Relaxed surfaces of Ga2Be3Si6O18 (P6/mcc)

Miller indices refer to the conventional cell with roughly a = 9.4 Å, c = 9.2 Å. A slab's termination, or an adsorbate's site, needn't be the most stable one. Unless it was free, the lattice is the bulk crystal's, which may come from another functional.

A (10-11) slab (12 Be, 8 Ga, 72 O and 24 Si atoms), relaxed in PBEsol with the first 46 atoms held:
116
Lattice="9.364 0 0 4.682 12.2881 0 0 0 26.211" pbc="T T F"
O 8.355 5.309 10.905
O 5.691 5.234 10.99
O 3.951 3.238 11.223
O 6.406 7.497 11.329
O 8.649 1.316 11.372
Si 2.369 3.044 11.444
O 11.169 9.16 11.476
Be 2.341 5.994 11.582
Be 7.023 5.994 11.582
Be 4.682 12.138 11.582
O 6.487 2.829 11.689
Si 7.051 8.945 11.721
O 1.724 4.492 11.835
O 13.331 10.673 11.793
O 8.633 8.751 11.942
O 10.373 6.755 12.175
O 3.673 6.68 12.26
Si 7.754 2.177 12.431
Si 10.123 8.352 12.395
O 2.147 1.994 12.639
Ga 9.364 5.102 12.598
O 8.649 3.338 13.148
O 7.64 5.937 13.105
O 6.406 9.52 13.106
O 5.397 12.119 13.063
O 7.217 1.175 13.572
Ga 4.682 10.355 13.613
Si 1.61 0.992 13.78
Si 3.923 7.105 13.816
O 3.673 8.702 14.036
O 10.373 8.777 13.951
O 5.413 6.706 14.269
O 10.079 4.784 14.418
O 12.322 10.965 14.376
O 2.877 0.34 14.522
Si 6.995 6.512 14.49
Be 9.364 3.319 14.629
Be 7.023 9.463 14.629
Be 11.705 9.463 14.629
O 2.877 6.297 14.735
Si 6.995 0.125 14.767
O 0.715 1.853 14.839
O 7.64 7.96 14.882
O 10.095 12.219 14.988
O 8.355 10.223 15.221
O 5.691 10.148 15.306
O 5.415 4.816 7.101
O 2.895 6.769 7.549
O 10.142 11.969 7.66
O 0.902 1.788 7.84
O 3.682 1.779 7.925
Ga 4.41 3.475 7.89
Si 6.087 5.908 8.023
O 2.742 4.086 8.2
O 5.478 9.959 8.289
Be 2.056 2.54 8.444
O 7.611 5.742 8.381
Si 4.137 0.292 8.48
Si 2.365 5.723 8.556
O 7.536 11.634 8.566
O 5.431 7.188 8.67
Be 4.8 8.689 8.683
O 7.462 1.086 8.878
O 10.122 5.516 8.892
Be 7.15 2.572 9.035
Si 11.078 12.147 9.029
O 5.733 3.25 9.249
O 8.414 3.371 9.197
Si 6.275 10.906 9.309
Ga 9.47 1.473 9.408
Si 8.714 4.955 9.353
O 11.843 10.835 9.573
O 5.051 0.364 9.893
O 3.967 8.659 10.034
O 1.766 2.45 10.076
O 3.017 5.977 10.096
O 5.366 12.046 10.087
O 6.874 10 10.53
Ga 4.618 6.902 10.626
Si 12.418 9.843 10.729
Si 5.424 3.644 10.843
Si 8.622 11.813 15.368
Si 10.992 5.614 15.482
Ga 9.428 8.555 15.585
O 7.172 5.457 15.681
O 7.598 0.719 16.135
O 8.68 3.411 16.124
O 11.029 9.48 16.115
O 10.079 6.798 16.177
O 4.313 2.805 16.318
O 2.203 4.622 16.638
Ga 9.258 1.696 16.803
Si 7.771 4.551 16.902
Si 5.332 10.502 16.858
O 5.632 12.086 17.014
O 8.313 12.207 16.962
Be 2.214 0.597 17.176
Si 2.968 3.31 17.182
O 1.902 2.083 17.333
O 3.924 9.941 17.319
Be 9.246 6.768 17.528
O 8.615 8.269 17.541
O 6.51 3.823 17.645
Si 5.228 2.877 17.731
Si 11.681 9.734 17.655
Be 7.308 0.629 17.767
O 6.435 9.715 17.83
O 8.568 5.498 17.922
O 11.305 11.371 18.011
Si 7.959 9.549 18.188
O 5.682 1.39 18.286
Ga 9.636 11.982 18.321
O 8.462 1.38 18.371
O 3.904 3.488 18.551
O 11.151 8.688 18.662
O 8.631 10.641 19.11

A (11-20) slab (18 Be, 12 Ga, 108 O and 36 Si atoms), relaxed in PBEsol with the first 64 atoms held:
174
Lattice="9.2322 0 0 0 16.219 0 0 0 27.986" pbc="T T F"
Be 2.308 0 11.652
Be 6.924 0 11.652
Ga 2.308 2.703 11.652
Ga 6.924 2.703 11.652
Ga 2.308 13.516 11.652
Ga 6.924 13.516 11.652
O 1.346 1.125 12.367
O 7.886 1.125 12.367
Si 0 5 12.411
O 4.616 5.604 12.383
O 0 10.615 12.383
Si 4.616 11.219 12.411
O 3.27 15.094 12.367
O 5.962 15.094 12.367
O 1.346 4.111 12.661
O 7.886 4.111 12.661
O 3.27 12.108 12.661
O 5.962 12.108 12.661
Si 0 0.898 13.262
Si 4.616 15.321 13.262
O 3.27 2.873 13.376
O 5.962 2.873 13.376
O 1.346 13.346 13.376
O 7.886 13.346 13.376
O 0 6.224 13.457
O 4.616 9.995 13.457
O 4.616 0.62 13.799
O 0 15.599 13.799
Si 4.616 2.212 14.021
Be 2.308 4.055 13.993
Be 6.924 4.055 13.993
Si 4.616 5.898 13.965
Si 0 10.321 13.965
Be 2.308 12.164 13.993
Be 6.924 12.164 13.993
Si 0 14.007 14.021
O 4.616 7.489 14.187
O 0 8.73 14.187
O 0 1.886 14.529
O 4.616 14.333 14.529
O 3.27 5.237 14.61
O 5.962 5.237 14.61
O 1.346 10.982 14.61
O 7.886 10.982 14.61
Si 0 7.212 14.724
Si 4.616 9.007 14.724
O 1.346 3.998 15.325
O 7.886 3.998 15.325
O 3.27 12.221 15.325
O 5.962 12.221 15.325
O 4.616 2.506 15.603
Si 0 3.109 15.575
O 1.346 6.984 15.619
O 7.886 6.984 15.619
O 3.27 9.235 15.619
O 5.962 9.235 15.619
Si 4.616 13.11 15.575
O 0 13.713 15.603
Ga 2.308 5.406 16.334
Ga 6.924 5.406 16.334
Be 2.308 8.109 16.334
Be 6.924 8.109 16.334
Ga 2.308 10.813 16.334
Ga 6.924 10.813 16.334
O 3.32 7.086 7.353
O 1.296 9.133 7.353
O 6.267 3.845 7.617
O 7.581 12.374 7.617
Ga 2.862 5.465 7.742
Ga 1.754 10.754 7.742
O 8.856 2.923 7.841
O 4.992 13.295 7.841
Be 7.768 4.046 7.943
Be 6.924 8.109 7.949
Be 6.08 12.173 7.943
O 5.784 7.284 8.073
O 8.065 8.935 8.073
O 3.602 3.898 8.2
O 1.014 12.321 8.2
O 8.123 5.519 8.382
O 5.726 10.7 8.382
Si 4.314 7.461 8.623
Si 0.302 8.758 8.623
Si 5.178 3.441 8.66
O 1.437 4.964 8.7
O 3.179 11.255 8.7
Si 8.671 12.778 8.66
O 4.835 1.879 8.837
O 9.013 14.34 8.837
O 0.704 7.334 9.211
O 3.912 8.885 9.211
Si 9.074 2.269 9.285
Si 0.131 5.811 9.308
Si 4.485 10.408 9.308
Si 4.774 13.95 9.285
O 9.073 0.637 9.399
Be 2.27 3.769 9.369
Be 2.346 12.45 9.369
O 4.775 15.582 9.399
O 4.041 6.355 9.822
O 0.575 9.863 9.822
O 1.341 2.668 9.911
O 3.275 13.551 9.911
Si 4.671 0.824 10.048
Si 9.177 15.395 10.048
O 7.904 2.964 10.161
O 5.486 4.134 10.212
O 8.363 12.085 10.212
O 5.945 13.255 10.161
O 3.027 4.191 10.732
O 1.589 12.028 10.732
O 3.297 1.093 10.907
Si 4.339 5.127 10.86
O 0.009 5.553 10.895
O 4.607 10.666 10.895
Si 0.277 11.092 10.86
O 1.319 15.126 10.907
O 5.939 1.121 11.031
O 7.909 15.098 11.031
O 3.293 6.989 16.955
O 1.323 9.23 16.955
O 9.223 2.557 17.091
Si 4.893 2.983 17.126
O 5.935 7.017 17.079
O 7.913 9.202 17.079
Si 8.955 13.236 17.126
O 4.625 13.662 17.091
O 6.205 3.918 17.254
O 7.643 12.3 17.254
O 3.747 3.976 17.774
O 1.329 5.146 17.825
O 3.287 11.073 17.825
O 0.87 12.243 17.774
Si 4.561 7.286 17.938
Si 0.055 8.933 17.938
O 7.891 5.441 18.075
O 5.957 10.778 18.075
O 5.192 1.754 18.164
O 8.657 14.465 18.164
Be 6.962 4.34 18.617
O 0.159 7.472 18.587
O 4.457 8.747 18.587
Be 6.886 11.879 18.617
Si 9.101 2.299 18.678
Si 0.158 5.841 18.701
Si 4.458 10.378 18.701
Si 4.747 13.92 18.678
O 8.528 0.775 18.775
O 5.32 15.444 18.775
O 4.397 6.231 19.149
O 0.219 9.988 19.149
O 7.795 3.146 19.286
Si 4.055 4.669 19.326
Si 0.562 11.55 19.326
O 6.053 13.073 19.286
Si 4.918 0.649 19.363
Si 8.93 15.57 19.363
O 1.11 2.591 19.605
O 3.506 13.628 19.605
O 5.63 4.212 19.786
O 8.218 12.007 19.786
O 3.448 0.825 19.913
O 1.168 15.394 19.913
Be 2.308 0 20.037
Be 1.464 4.063 20.043
Be 3.152 12.156 20.043
O 0.376 5.186 20.145
O 4.24 11.033 20.145
Ga 6.37 2.644 20.244
Ga 7.479 13.575 20.244
O 2.965 4.265 20.369
O 1.651 11.954 20.369
O 5.912 1.024 20.633
O 7.936 15.195 20.633

A (11-20) slab (30 Be, 20 Ga, 180 O and 60 Si atoms), relaxed in PBEsol with the first 64 atoms held:
290
Lattice="9.2322 0 0 0 16.219 0 0 0 37.3501" pbc="T T F"
Ga 2.308 5.406 16.334
Ga 6.924 5.406 16.334
Be 2.308 8.109 16.334
Be 6.924 8.109 16.334
Ga 2.308 10.813 16.334
Ga 6.924 10.813 16.334
O 3.27 6.984 17.049
O 5.962 6.984 17.049
O 1.346 9.235 17.049
O 7.886 9.235 17.049
O 0 2.506 17.065
Si 4.616 3.109 17.093
Si 0 13.11 17.093
O 4.616 13.713 17.065
O 3.27 3.998 17.343
O 5.962 3.998 17.343
O 1.346 12.221 17.343
O 7.886 12.221 17.343
Si 4.616 7.212 17.944
Si 0 9.007 17.944
O 4.616 1.886 18.139
O 1.346 5.237 18.058
O 7.886 5.237 18.058
O 3.27 10.982 18.058
O 5.962 10.982 18.058
O 0 14.333 18.139
O 0 7.489 18.481
O 4.616 8.73 18.481
Si 0 2.212 18.647
Si 4.616 14.007 18.647
Be 2.308 4.055 18.675
Be 6.924 4.055 18.675
Si 0 5.898 18.703
Si 4.616 10.321 18.703
Be 2.308 12.164 18.675
Be 6.924 12.164 18.675
O 0 0.62 18.87
O 4.616 15.599 18.87
O 4.616 6.224 19.211
O 0 9.995 19.211
O 1.346 2.873 19.292
O 7.886 2.873 19.292
O 3.27 13.346 19.292
O 5.962 13.346 19.292
Si 4.616 0.898 19.406
Si 0 15.321 19.406
O 3.27 4.111 20.007
O 5.962 4.111 20.007
O 1.346 12.108 20.007
O 7.886 12.108 20.007
O 3.27 1.125 20.301
O 5.962 1.125 20.301
Si 4.616 5 20.257
O 0 5.604 20.285
O 4.616 10.615 20.285
Si 0 11.219 20.257
O 1.346 15.094 20.301
O 7.886 15.094 20.301
Be 2.308 0 21.016
Be 6.924 0 21.016
Ga 2.308 2.703 21.016
Ga 6.924 2.703 21.016
Ga 2.308 13.516 21.016
Ga 6.924 13.516 21.016
O 3.345 7.054 7.305
O 1.271 9.165 7.305
O 6.236 3.873 7.56
O 7.612 12.346 7.56
Ga 2.882 5.454 7.812
Ga 1.734 10.765 7.812
O 8.755 2.91 7.922
Be 7.729 4.081 7.898
Be 6.119 12.138 7.898
O 5.093 13.309 7.922
Be 6.924 8.109 8.085
O 3.574 3.831 8.194
O 5.774 7.297 8.226
O 8.074 8.922 8.226
O 1.042 12.388 8.194
O 8.126 5.539 8.346
O 5.722 10.68 8.346
Si 5.174 3.455 8.632
Si 4.257 7.476 8.618
Si 0.359 8.743 8.618
Si 8.674 12.764 8.632
O 1.421 4.902 8.696
O 3.195 11.317 8.696
O 4.96 1.884 8.903
O 8.888 14.335 8.903
O 0.771 7.305 9.179
O 3.845 8.914 9.179
Si 9.027 2.244 9.346
Si 0.141 5.796 9.279
Si 4.475 10.423 9.279
Si 4.822 13.975 9.346
O 8.991 0.615 9.447
Be 2.258 3.707 9.383
Be 2.358 12.512 9.383
O 4.857 15.604 9.447
O 3.857 6.325 9.756
O 0.759 9.894 9.756
O 1.326 2.599 9.913
O 3.291 13.62 9.913
Si 4.732 0.839 10.109
O 5.459 4.221 10.112
O 8.389 11.998 10.112
Si 9.116 15.38 10.109
O 7.964 2.928 10.35
O 5.884 13.291 10.35
O 2.989 4.126 10.77
Si 4.279 5.109 10.801
Si 0.337 11.11 10.801
O 1.628 12.093 10.77
O 3.308 1.093 10.894
O 9.221 5.539 10.865
O 4.627 10.68 10.865
O 1.308 15.126 10.894
O 5.954 1.081 11.175
O 7.894 15.138 11.175
Be 2.308 0 11.575
Ga 2.192 2.622 11.69
Ga 2.424 13.597 11.69
Ga 7.001 2.604 11.817
Ga 6.847 13.615 11.817
Be 6.924 0 11.887
O 4.649 5.643 12.273
O 9.199 10.576 12.273
O 1.338 1.059 12.377
Si 9.139 4.987 12.375
Si 4.709 11.232 12.375
O 3.278 15.16 12.377
O 7.864 1.088 12.643
O 5.984 15.131 12.643
O 1.167 4.003 12.706
O 7.713 4.247 12.665
O 6.135 11.972 12.665
O 3.449 12.216 12.706
Si 0.06 0.856 13.367
O 3.189 2.884 13.382
O 5.88 2.91 13.369
O 0.013 6.231 13.407
O 4.603 9.987 13.407
O 1.427 13.335 13.382
O 7.968 13.309 13.369
Si 4.556 15.363 13.367
O 4.511 0.649 13.91
Si 4.582 5.914 13.893
Si 0.034 10.305 13.893
O 0.106 15.57 13.91
Si 4.539 2.244 14.025
Be 2.22 4.073 13.971
Be 6.844 4.101 14.003
Be 2.396 12.146 13.971
Be 7.004 12.118 14.003
Si 0.077 13.975 14.025
O 4.603 7.504 14.126
O 0.013 8.715 14.126
O 3.217 5.269 14.514
O 1.399 10.95 14.514
O 0.141 1.883 14.593
O 5.898 5.259 14.61
O 7.95 10.96 14.61
O 4.476 14.336 14.593
Si 0.004 7.203 14.689
Si 4.612 9.016 14.689
O 7.854 3.978 15.311
O 1.317 4.059 15.347
O 3.299 12.16 15.347
O 5.994 12.241 15.311
O 4.594 2.56 15.597
Si 9.228 3.132 15.588
O 1.339 6.992 15.611
O 7.885 6.981 15.593
O 3.277 9.227 15.611
O 5.963 9.238 15.593
Si 4.62 13.087 15.588
O 0.022 13.659 15.597
O 7.893 1.118 21.739
O 5.955 15.101 21.739
O 1.347 1.128 21.757
Si 0.004 4.977 21.762
O 4.638 5.55 21.753
O 9.21 10.669 21.753
Si 4.612 11.242 21.762
O 3.269 15.091 21.757
O 1.378 4.132 22.039
O 7.915 4.051 22.003
O 3.238 12.087 22.039
O 5.933 12.168 22.003
Si 9.228 0.906 22.661
O 3.334 2.851 22.74
O 1.282 13.368 22.74
Si 4.62 15.313 22.661
O 6.015 2.84 22.836
O 9.092 6.227 22.757
O 4.757 9.992 22.757
O 7.833 13.379 22.836
O 4.629 0.606 23.225
O 9.22 15.613 23.225
Be 2.388 4.009 23.347
Si 4.693 5.865 23.325
Si 9.155 10.354 23.325
Be 2.228 12.21 23.347
Be 7.012 4.037 23.379
O 4.722 7.461 23.44
O 9.127 8.758 23.44
Be 6.836 12.182 23.379
Si 4.65 2.195 23.457
Si 9.198 14.024 23.457
O 9.219 1.878 23.943
O 4.629 14.341 23.943
O 3.352 5.2 23.981
O 6.043 5.225 23.968
Si 9.172 7.253 23.983
Si 4.677 8.966 23.983
O 1.264 11.019 23.981
O 7.805 10.994 23.968
O 8.065 4.106 24.644
O 5.783 12.113 24.644
O 1.519 3.862 24.685
O 1.368 7.022 24.707
O 3.248 9.197 24.707
O 3.097 12.357 24.685
Si 0.093 3.122 24.975
O 7.894 7.05 24.973
O 5.954 9.169 24.973
Si 4.523 13.097 24.975
O 4.583 2.467 25.077
O 0.033 13.752 25.077
Ga 2.231 5.505 25.533
Be 2.308 8.109 25.463
Ga 2.385 10.714 25.533
Ga 7.04 5.487 25.66
Ga 6.808 10.732 25.66
Be 6.924 8.109 25.775
O 3.278 7.028 26.175
O 1.338 9.191 26.175
O 0.011 2.571 26.485
Si 4.953 3 26.549
O 5.924 7.016 26.456
O 7.924 9.203 26.456
Si 8.895 13.219 26.549
O 4.605 13.648 26.485
O 6.244 3.983 26.58
O 7.605 12.236 26.58
O 1.268 5.181 27
O 3.348 11.038 27
O 3.773 3.888 27.238
Si 4.5 7.271 27.241
Si 0.116 8.948 27.241
O 0.843 12.331 27.238
O 7.907 5.51 27.437
O 5.942 10.709 27.437
O 5.375 1.785 27.594
O 8.473 14.434 27.594
O 0.241 7.494 27.903
O 4.375 8.725 27.903
Be 6.974 4.403 27.967
Si 0.206 5.866 28.004
Si 4.411 10.353 28.004
Be 6.874 11.816 27.967
Si 9.091 2.313 28.071
Si 4.757 13.906 28.071
O 8.461 0.804 28.171
O 5.387 15.415 28.171
O 4.272 6.226 28.447
O 0.344 9.993 28.447
Si 4.975 0.633 28.732
O 7.811 3.208 28.654
Si 4.058 4.654 28.718
Si 0.558 11.565 28.718
O 6.037 13.011 28.654
Si 8.873 15.586 28.732
O 1.106 2.57 29.004
O 3.51 13.648 29.004
O 3.458 0.812 29.124
O 1.158 15.406 29.124
O 5.658 4.278 29.156
O 8.191 11.941 29.156
Be 2.308 0 29.265
O 0.477 5.199 29.428
O 4.139 11.02 29.428
Ga 6.35 2.656 29.538
Be 1.503 4.029 29.452
Be 3.113 12.19 29.452
Ga 7.499 13.563 29.538
O 2.996 4.237 29.79
O 1.62 11.982 29.79
O 5.887 1.056 30.045
O 7.961 15.163 30.045

A (10-10) slab (12 Be, 8 Ga, 72 O and 24 Si atoms), relaxed in PBEsol with the first 56 atoms held:
116
Lattice="9.2322 0 0 0 9.364 0 0 0 30.159" pbc="T T F"
O 0 2.147 11.702
O 4.616 7.217 11.702
Si 4.616 1.61 11.979
Si 0 7.754 11.979
O 3.27 0.715 12.207
O 5.962 0.715 12.207
O 1.346 8.649 12.207
O 7.886 8.649 12.207
O 4.616 2.877 12.967
O 0 6.487 12.967
Si 0 2.369 13.293
Si 4.616 6.995 13.293
O 0 3.951 13.587
O 4.616 5.413 13.587
Ga 2.308 0 13.784
Ga 6.924 0 13.784
O 1.346 1.724 13.954
O 7.886 1.724 13.954
O 3.27 7.64 13.954
O 5.962 7.64 13.954
Si 4.616 3.923 14.191
Si 0 5.441 14.191
Be 2.308 2.341 15.136
Be 6.924 2.341 15.136
O 3.27 3.673 15.079
O 5.962 3.673 15.079
O 1.346 5.691 15.079
O 7.886 5.691 15.079
Be 2.308 7.023 15.136
Be 6.924 7.023 15.136
O 3.27 1.009 15.192
O 5.962 1.009 15.192
O 1.346 8.355 15.192
O 7.886 8.355 15.192
Si 4.616 0.759 16.081
Si 0 8.605 16.081
O 1.346 2.958 16.318
O 7.886 2.958 16.318
O 3.27 6.406 16.318
O 5.962 6.406 16.318
Ga 2.308 4.682 16.488
Ga 6.924 4.682 16.488
O 0 0.731 16.685
O 4.616 8.633 16.685
Si 0 2.313 16.979
Si 4.616 7.051 16.979
O 4.616 1.805 17.305
O 0 7.559 17.305
O 3.27 3.967 18.065
O 5.962 3.967 18.065
O 1.346 5.397 18.065
O 7.886 5.397 18.065
Si 4.616 3.072 18.293
Si 0 6.292 18.293
O 0 2.535 18.57
O 4.616 6.829 18.57
O 8.053 3.223 6.839
O 3.436 6.141 6.839
O 7.386 0.594 6.947
O 2.77 8.77 6.947
Be 7.11 2.072 7.183
Be 2.494 7.292 7.183
O 1.431 3.891 7.304
O 6.047 5.473 7.304
Be 2.704 3.386 7.796
Si 9.169 3.726 7.826
Si 4.553 5.638 7.826
Be 7.32 5.978 7.796
O 3.238 1.954 8.246
O 7.855 7.411 8.246
O 6.008 2.268 8.274
O 1.392 7.096 8.274
Ga 2.512 0.222 8.45
O 4.023 4.115 8.419
O 8.639 5.249 8.419
Ga 7.128 9.142 8.45
Si 4.627 2.598 8.905
Si 0.011 6.766 8.905
O 9.226 2.87 9.222
O 4.61 6.494 9.222
O 1.377 0.723 9.94
O 5.993 8.641 9.94
O 7.943 0.648 9.991
O 3.327 8.716 9.991
Si 0.014 1.609 10.185
Si 4.63 7.755 10.185
O 4.584 2.271 10.492
O 9.2 7.093 10.492
Be 6.933 0.003 11.092
Be 2.317 9.361 11.092
Be 2.303 4.677 19.149
Be 6.919 4.687 19.149
O 4.617 2.696 19.877
O 0.001 6.668 19.877
Si 9.214 2.955 20.107
Si 4.598 6.409 20.107
O 1.351 3.842 20.284
O 7.855 3.851 20.255
O 3.239 5.513 20.255
O 5.967 5.522 20.284
O 9.141 1.618 21.049
O 4.525 7.746 21.049
Si 4.615 2.619 21.534
Si 9.231 6.745 21.534
O 4.543 0.975 21.729
Ga 2.3 4.698 21.71
Ga 6.917 4.666 21.71
O 9.159 8.389 21.729
Si 0.559 0.468 22.019
Si 5.175 8.897 22.019
O 5.958 3.249 22.214
O 3.361 3.373 22.234
O 7.977 5.991 22.234
O 1.342 6.115 22.214
O 1.685 0.784 22.992
O 6.301 8.58 22.992

A (0001) slab (12 Be, 8 Ga, 72 O and 24 Si atoms), relaxed in PBEsol with the first 64 atoms held:
116
Lattice="9.364 0 0 -4.682 8.1095 0 0 0 32.4044" pbc="T T F"
O 3.967 1.125 11.586
O 6.406 2.873 11.586
O 1.009 3.998 11.586
O 3.673 4.111 11.586
O -1.724 5.237 11.586
O 0.715 6.984 11.586
Be 4.682 0 12.548
Ga 4.682 2.703 12.548
Be -2.341 4.055 12.548
Be 2.341 4.055 12.548
Ga 0 5.406 12.548
O 5.397 1.125 13.511
O 2.958 2.873 13.511
O -1.009 3.998 13.511
O 5.691 4.111 13.511
O 1.724 5.237 13.511
O -0.715 6.984 13.511
O 2.535 0.62 14.856
Si 6.292 0.898 14.856
O 7.559 1.886 14.856
Si 2.313 2.212 14.856
O 0.731 2.506 14.856
Si -0.759 3.109 14.856
Si 5.441 5 14.856
O 3.951 5.604 14.856
Si 2.369 5.898 14.856
O -2.877 6.224 14.856
Si -1.61 7.212 14.856
O 2.147 7.489 14.856
O 5.397 1.125 16.202
O 2.958 2.873 16.202
O -1.009 3.998 16.202
O 5.691 4.111 16.202
O 1.724 5.237 16.202
O -0.715 6.984 16.202
Be 4.682 0 17.164
Ga 4.682 2.703 17.164
Be -2.341 4.055 17.164
Be 2.341 4.055 17.164
Ga 0 5.406 17.164
O 3.967 1.125 18.127
O 6.406 2.873 18.127
O 1.009 3.998 18.127
O 3.673 4.111 18.127
O -1.724 5.237 18.127
O 0.715 6.984 18.127
O 6.829 0.62 19.473
Si 3.072 0.898 19.473
O 1.805 1.886 19.473
Si 7.051 2.212 19.473
O -0.731 2.506 19.473
Si 0.759 3.109 19.473
Si 3.923 5 19.473
O 5.413 5.604 19.473
Si -2.369 5.898 19.473
O 2.877 6.224 19.473
Si 1.61 7.212 19.473
O -2.147 7.489 19.473
O 3.967 1.125 20.818
O 6.406 2.873 20.818
O 1.009 3.998 20.818
O 3.673 4.111 20.818
O -1.724 5.237 20.818
O 0.715 6.984 20.818
O 6.271 4.059 6.729
O 5.616 0.713 6.933
O 1.421 5.036 6.953
Ga 5.864 2.398 7.052
Be 2.15 4.241 8.051
Ga 0.109 5.365 8.103
Be 4.94 0.249 8.207
Be 6.716 4.278 8.158
O 3.478 4.171 8.804
O -1.677 5.366 8.787
O 3.876 1.064 8.88
O 6.587 2.902 8.906
O 0.662 6.966 8.941
O 0.827 3.828 8.976
O 5.459 5.396 10.04
O 6.71 0.624 10.144
Si 3.075 0.868 10.239
Si 3.877 4.928 10.155
Si -2.38 5.902 10.243
O 1.801 1.829 10.343
Si 7.066 2.182 10.279
O 2.95 6.275 10.304
Si 1.633 7.185 10.265
O -2.246 7.478 10.344
Si 0.723 2.987 10.355
O -0.715 2.299 10.491
Be 4.682 0 21.727
Be -2.341 4.055 21.727
Be 2.341 4.055 21.727
Ga 4.682 2.703 21.802
Ga 0 5.406 21.802
O 5.546 0.962 22.677
O 2.742 2.826 22.677
O -1.076 3.788 22.677
O 5.758 4.322 22.677
O 1.94 5.284 22.677
O -0.864 7.147 22.677
Si 6.124 0.359 24.128
Si 1.931 2.626 24.128
Si -1.309 2.985 24.128
Si 5.991 5.124 24.128
Si 2.751 5.483 24.128
Si -1.442 7.751 24.128
O 2.408 1.059 24.411
O 7.243 1.556 24.411
O 0.287 2.615 24.411
O 4.395 5.495 24.411
O -2.561 6.553 24.411
O 2.274 7.051 24.411
O 4.682 0 24.92
O -2.341 4.055 24.92
O 2.341 4.055 24.92
